Relaxed structures: SnPt2Se6

In SnPt2Se6, every Sn atom was replaced by Ti, Zr, Nb or Hf. Each began in the structure of SnPt2Se6, and the atoms and the lattice relaxed within its symmetry.

TiPt2Se6 (C2/m), unstable to distortion according to a learned potential, relaxed in rev-vdW-DF2 (VASP):
{"group": "C2/m", "cell": {"a": 12.086, "b": 3.671, "c": 10.236, "beta": 116.92}, "sites": [["Pt", "4i", 0.1622, 0.5, 0.3278], ["Se", "4i", 0.0003, 0, 0.7486], ["Se", "4i", 0.1678, 0.5, 0.0808], ["Se", "4i", 0.1779, 0.5, 0.581], ["Ti", "2a", 0, 0, 0]]}

ZrPt2Se6 (C2/m), unstable to distortion according to a learned potential, relaxed in rev-vdW-DF2 (VASP):
{"group": "C2/m", "cell": {"a": 12.336, "b": 3.742, "c": 10.283, "beta": 117.77}, "sites": [["Pt", "4i", 0.1618, 0.5, 0.3284], ["Se", "4i", 0.004, 0, 0.2655], ["Se", "4i", 0.1764, 0.5, 0.0859], ["Se", "4i", 0.1825, 0.5, 0.5827], ["Zr", "2a", 0, 0, 0]]}

NbPt2Se6 (C2/m), unstable to distortion according to a learned potential, relaxed in r2SCAN+D3(BJ) (VASP):
{"group": "C2/m", "cell": {"a": 12.132, "b": 3.655, "c": 10.273, "beta": 116.29}, "sites": [["Nb", "2a", 0, 0, 0], ["Pt", "4i", 0.1655, 0.5, 0.3314], ["Se", "4i", 0.0044, 0, 0.2552], ["Se", "4i", 0.1715, 0.5, 0.0858], ["Se", "4i", 0.1776, 0.5, 0.579]]}

NbPt2Se6 (C2/m), unstable to distortion according to a learned potential, relaxed in rev-vdW-DF2 (VASP):
{"group": "C2/m", "cell": {"a": 12.131, "b": 3.666, "c": 10.271, "beta": 116.57}, "sites": [["Nb", "2a", 0, 0, 0], ["Pt", "4i", 0.1638, 0.5, 0.3289], ["Se", "4i", 0.0005, 0, 0.2543], ["Se", "4i", 0.1731, 0.5, 0.0839], ["Se", "4i", 0.1763, 0.5, 0.5792]]}

HfPt2Se6 (C2/m), unstable to distortion according to a learned potential, relaxed in r2SCAN+D3(BJ) (VASP):
{"group": "C2/m", "cell": {"a": 12.288, "b": 3.713, "c": 10.306, "beta": 116.88}, "sites": [["Hf", "2a", 0, 0, 0], ["Pt", "4i", 0.1643, 0.5, 0.3316], ["Se", "4i", 0.0076, 0, 0.2633], ["Se", "4i", 0.1728, 0.5, 0.0875], ["Se", "4i", 0.1821, 0.5, 0.5813]]}

HfPt2Se6 (C2/m), unstable to distortion according to a learned potential, relaxed in rev-vdW-DF2 (VASP):
{"group": "C2/m", "cell": {"a": 12.282, "b": 3.733, "c": 10.306, "beta": 117.14}, "sites": [["Hf", "2a", 0, 0, 0], ["Pt", "4i", 0.163, 0.5, 0.3298], ["Se", "4i", 0.0046, 0, 0.263], ["Se", "4i", 0.1744, 0.5, 0.0859], ["Se", "4i", 0.1814, 0.5, 0.5819]]}

TiPt2Se6 (C2/m), held on the lattice of SnPt2Se6, relaxed in r2SCAN+D3(BJ) (VASP):
{"group": "C2/m", "cell": {"a": 11.802, "b": 3.746, "c": 10.361, "beta": 113.42}, "sites": [["Pt", "4i", 0.1663, 0.5, 0.3333], ["Se", "4i", 0.0083, 0, 0.2546], ["Se", "4i", 0.1652, 0.5, 0.0857], ["Se", "4i", 0.1791, 0.5, 0.581], ["Ti", "2a", 0, 0, 0]]}

TiPt2Se6 (C2/m), held on the lattice of SnPt2Se6, relaxed in rev-vdW-DF2 (VASP):
{"group": "C2/m", "cell": {"a": 11.678, "b": 3.781, "c": 10.379, "beta": 112.58}, "sites": [["Pt", "4i", 0.1659, 0.5, 0.3331], ["Se", "4i", 0.0061, 0, 0.2544], ["Se", "4i", 0.1664, 0.5, 0.0848], ["Se", "4i", 0.1778, 0.5, 0.582], ["Ti", "2a", 0, 0, 0]]}
